Relaxed crystal structures

Mn4Fe2Ga3 (C2/m), relaxed in r2SCAN:
{"group": "C2/m", "cell": {"a": 11.358, "b": 11.076, "c": 5.336, "beta": 135.17}, "sites": [["Mn", "2a", 0, 0, 0], ["Mn", "4g", 0, 0.3326, 0], ["Mn", "2c", 0, 0, 0.5], ["Mn", "4h", 0, 0.3295, 0.5], ["Mn", "4i", 0.3286, 0, 0.5035], ["Fe", "8j", 0.3301, 0.3318, 0.4916], ["Ga", "4i", 0.3345, 0, 0.0018], ["Ga", "8j", 0.3365, 0.3332, -0.0043]]}
